Relaxed point defects in GeNb2TeKNa3O12 (R3)

Each is one defect in a periodic cell, named by the atoms that it adds and removes. Nearby atoms may have rearranged, and its site needn't be the most stable one. Unless it was free, the lattice is the bulk crystal's, which may come from another functional.

One interstitial He atom (Ge3HeK3Na9Nb6O36Te3), relaxed in r2SCAN with the lattice free:
61
Lattice="-8.1988 -4.727 0.0152 0.0134 -9.4773 0.0002 -0.0254 6.318 8.9359" pbc="T T T"
Ge -5.457 -9.473 0.03
Ge -8.195 -4.73 0.049
Ge -2.736 -4.73 0.025
O -5.628 -11.077 1.027
O -2.855 -6.349 1.015
O -0.135 -1.613 1.002
O -4.02 -8.913 1.113
O -1.269 -8.653 1.137
O -6.705 -8.582 1.142
Na -5.461 -6.32 1.149
O -6.769 -4.155 1.134
O -1.281 -4.165 1.071
Na 0.006 -6.339 1.179
O -3.998 -3.882 1.161
Na -2.729 -1.602 1.151
Nb -2.733 -7.915 2.11
Nb -5.477 -3.155 2.127
Nb -0.002 -3.177 2.093
O -1.555 -2.35 3.206
O -4.231 -7.107 3.289
O -6.948 -2.406 3.343
O -8.135 -9.518 3.391
K -5.484 -9.466 3.378
O -6.907 -6.985 3.424
O -1.406 -7.011 3.374
K -2.742 -4.753 3.36
O -4.182 -2.206 3.387
K -0.022 -0.025 3.364
O -5.408 -4.696 3.517
O -2.688 0.059 3.526
Te -5.469 -6.319 4.512
Te -2.748 -1.587 4.502
Te -0.019 3.14 4.497
He -0.871 -3.545 4.918
O -3.001 -3.182 5.539
O -0.139 1.519 5.523
O -5.595 -7.921 5.556
O -4.023 -5.785 5.634
Na -5.483 -3.172 5.63
O -1.289 -1.079 5.632
O -6.792 -1.016 5.648
Na -2.741 1.59 5.625
O -1.289 -5.59 5.688
O -6.692 -5.489 5.735
O -3.966 -0.709 5.702
Na -7.847 -7.581 6.084
Nb -2.751 -4.73 6.875
Nb -5.455 0 6.891
Nb -0.026 0.046 6.887
O -4.258 -4.035 7.824
O -1.421 -3.73 7.813
Na -2.73 -1.579 7.829
O -6.962 0.729 7.847
O -1.547 0.731 7.781
Na -0.03 3.216 7.83
Na -5.43 -6.28 7.875
O -6.935 -3.694 7.877
O -4.19 1.015 7.88
O -8.064 -6.261 8.008
O -5.312 -1.557 7.968
O -2.629 3.206 7.993
